Relaxed structures: Pm-3m LaZn(110) on P63mc AlN(11-20)

4 cells of LaZn(110) on 3 of AlN(11-20), with [1-10] along [1-100]; the film is strained by +1.7% and −0.2% in the plane and −0.4% along its normal. The learned potential PET-MAD placed the film on the substrate, for up to three pairs of terminations. DFT then relaxed up to 6 Å on each side of the interface, with the rest of the substrate held and the rest of the film rigid, and the same atoms of each slab alone.

The interface (72 Al, 20 La, 72 N and 20 Zn atoms), relaxed in r2SCAN+rVV10:
184
Lattice="0 5.3721 0 -14.9154 0 0 0 0 43.2" pbc="T T F"
N -11.808 0.896 6.754
N -6.837 0.896 6.754
N -1.865 0.896 6.754
N -14.293 4.478 6.755
N -9.321 4.478 6.755
N -4.349 4.478 6.755
Al -10.046 0.734 6.926
Al -5.074 0.734 6.926
Al -0.102 0.734 6.926
Al -12.53 4.64 6.923
Al -7.559 4.64 6.923
Al -2.587 4.64 6.923
Al -12.428 1.804 8.238
Al -7.456 1.804 8.238
Al -2.484 1.804 8.238
Al -9.943 3.568 8.237
Al -4.971 3.568 8.237
Al 0.001 3.568 8.237
N -14.324 1.79 8.275
N -9.353 1.79 8.275
N -4.381 1.79 8.275
N -11.838 3.582 8.273
N -6.867 3.582 8.273
N -1.895 3.582 8.273
N -11.853 0.905 9.831
Al -9.953 0.891 9.85
N -6.881 0.905 9.831
Al -4.981 0.891 9.85
N -1.909 0.905 9.831
Al -0.009 0.891 9.85
N -14.338 4.468 9.83
Al -12.438 4.482 9.849
N -9.366 4.468 9.83
Al -7.466 4.482 9.849
N -4.395 4.468 9.83
Al -2.494 4.482 9.849
N -14.333 1.79 11.383
Al -12.438 1.794 11.385
N -9.361 1.79 11.383
Al -7.466 1.794 11.385
N -4.39 1.79 11.383
Al -2.494 1.794 11.385
N -11.848 3.582 11.382
Al -9.952 3.579 11.385
N -6.876 3.582 11.382
Al -4.98 3.579 11.385
N -1.904 3.582 11.382
Al -0.009 3.579 11.385
N -11.849 0.895 12.931
Al -9.952 0.895 12.931
N -6.878 0.895 12.931
Al -4.98 0.895 12.931
N -1.906 0.895 12.931
Al -0.008 0.895 12.931
N -14.335 4.477 12.931
Al -12.438 4.477 12.931
N -9.364 4.477 12.931
Al -7.466 4.477 12.931
N -4.392 4.477 12.931
Al -2.494 4.477 12.931
N -14.335 1.791 14.482
Al -12.438 1.791 14.482
N -9.364 1.791 14.482
Al -7.466 1.791 14.482
N -4.392 1.791 14.482
Al -2.494 1.791 14.482
N -11.849 3.581 14.482
Al -9.952 3.581 14.482
N -6.878 3.581 14.482
Al -4.98 3.581 14.482
N -1.906 3.581 14.482
Al -0.008 3.581 14.482
N -11.849 0.895 16.033
Al -9.952 0.895 16.033
N -6.878 0.895 16.033
Al -4.98 0.895 16.033
N -1.906 0.895 16.033
Al -0.008 0.895 16.033
N -14.335 4.477 16.033
Al -12.438 4.477 16.033
N -9.364 4.477 16.033
Al -7.466 4.477 16.033
N -4.392 4.477 16.033
Al -2.494 4.477 16.033
N -14.335 1.791 17.584
Al -12.438 1.791 17.584
N -9.364 1.791 17.584
Al -7.466 1.791 17.584
N -4.392 1.791 17.584
Al -2.494 1.791 17.584
N -11.849 3.581 17.584
Al -9.952 3.581 17.584
N -6.878 3.581 17.584
Al -4.98 3.581 17.584
N -1.906 3.581 17.584
Al -0.008 3.581 17.584
N -11.849 0.897 19.144
Al -9.95 0.889 19.14
N -6.882 0.898 19.14
Al -4.985 0.893 19.134
N -1.901 0.901 19.129
Al -0.003 0.895 19.137
N -14.339 4.473 19.14
Al -12.442 4.479 19.134
N -9.358 4.471 19.129
Al -7.461 4.477 19.137
N -4.391 4.475 19.144
Al -2.492 4.483 19.14
N -14.327 1.786 20.684
Al -12.431 1.8 20.703
N -9.371 1.771 20.7
Al -7.47 1.797 20.699
N -4.39 1.78 20.677
Al -2.496 1.808 20.665
N -11.848 3.592 20.677
Al -9.954 3.563 20.665
N -6.869 3.586 20.684
Al -4.974 3.572 20.702
N -1.913 3.601 20.7
Al -0.012 3.575 20.699
Al -14.912 0.879 22.236
N -6.864 0.907 22.249
Al -4.982 0.876 22.234
N -1.887 0.922 22.207
N -14.322 4.465 22.249
Al -12.44 4.495 22.234
N -9.345 4.45 22.207
Al -7.455 4.492 22.236
N -11.849 0.91 22.287
Al -9.949 0.853 22.273
N -4.391 4.462 22.287
Al -2.491 4.519 22.273
N -4.347 1.782 23.715
Al -2.494 1.932 23.657
Al -9.952 3.439 23.656
N -11.805 3.59 23.716
N -14.361 1.743 23.785
N -9.3 1.703 23.787
Al -7.433 1.829 23.82
Al -12.502 1.884 23.806
Al -14.89 3.542 23.819
Al -5.044 3.487 23.805
N -6.903 3.628 23.785
N -1.842 3.669 23.787
La -4.268 0.639 25.819
La -0.411 0.729 25.846
La -7.869 4.641 25.848
La -11.726 4.731 25.82
Zn -9.754 2.021 25.893
Zn -2.294 3.349 25.895
Zn -6.844 1.892 26.457
Zn -14.303 3.478 26.457
La -12.083 2.465 28.495
La -4.625 2.901 28.498
Zn -6.368 0.234 28.598
Zn -13.826 5.133 28.598
Zn -2.826 0.171 28.666
Zn -10.284 5.195 28.667
La -8.547 2.578 28.776
La -1.089 2.788 28.777
Zn -13.946 2.68 31.29
Zn -10.217 2.68 31.29
Zn -6.488 2.68 31.29
Zn -2.76 2.68 31.29
La -12.082 5.366 31.29
La -8.353 5.366 31.29
La -4.624 5.366 31.29
La -0.895 5.366 31.29
La -12.078 2.681 33.846
La -8.349 2.681 33.846
La -4.62 2.681 33.846
La -0.892 2.681 33.846
Zn -13.942 5.37 33.976
Zn -10.213 5.37 33.976
Zn -6.484 5.37 33.976
Zn -2.755 5.37 33.976
Zn -13.942 2.665 36.4
Zn -10.213 2.665 36.4
Zn -6.484 2.665 36.4
Zn -2.755 2.665 36.4
La -12.083 5.353 36.48
La -8.354 5.353 36.48
La -4.625 5.353 36.48
La -0.896 5.353 36.48

The strained slab of Pm-3m LaZn(110) alone (20 La and 20 Zn atoms), relaxed in r2SCAN+rVV10:
40
Lattice="0 5.3721 0 -14.9154 0 0 0 0 24" pbc="T T F"
La -12.107 5.35 6.801
La -8.378 5.349 6.802
La -4.649 5.349 6.803
La -0.922 5.349 6.802
Zn -13.971 2.662 6.91
Zn -10.245 2.663 6.908
Zn -6.512 2.662 6.911
Zn -2.788 2.662 6.911
Zn -13.972 5.362 9.298
Zn -10.242 5.361 9.301
Zn -6.514 5.362 9.3
Zn -2.785 5.363 9.302
La -12.107 2.673 9.425
La -8.379 2.673 9.425
La -4.649 2.674 9.428
La -0.921 2.673 9.425
Zn -13.972 2.669 11.998
Zn -10.243 2.669 11.998
Zn -6.515 2.669 11.998
Zn -2.786 2.669 11.998
La -12.108 5.355 11.998
La -8.379 5.355 11.998
La -4.65 5.355 11.998
La -0.921 5.355 11.998
La -12.104 2.669 14.553
La -8.376 2.669 14.553
La -4.647 2.669 14.553
La -0.918 2.669 14.553
Zn -13.968 5.359 14.683
Zn -10.239 5.359 14.683
Zn -6.51 5.359 14.683
Zn -2.781 5.359 14.683
Zn -13.968 2.654 17.107
Zn -10.239 2.654 17.107
Zn -6.51 2.654 17.107
Zn -2.781 2.654 17.107
La -12.109 5.342 17.188
La -8.38 5.342 17.188
La -4.651 5.342 17.188
La -0.922 5.342 17.188
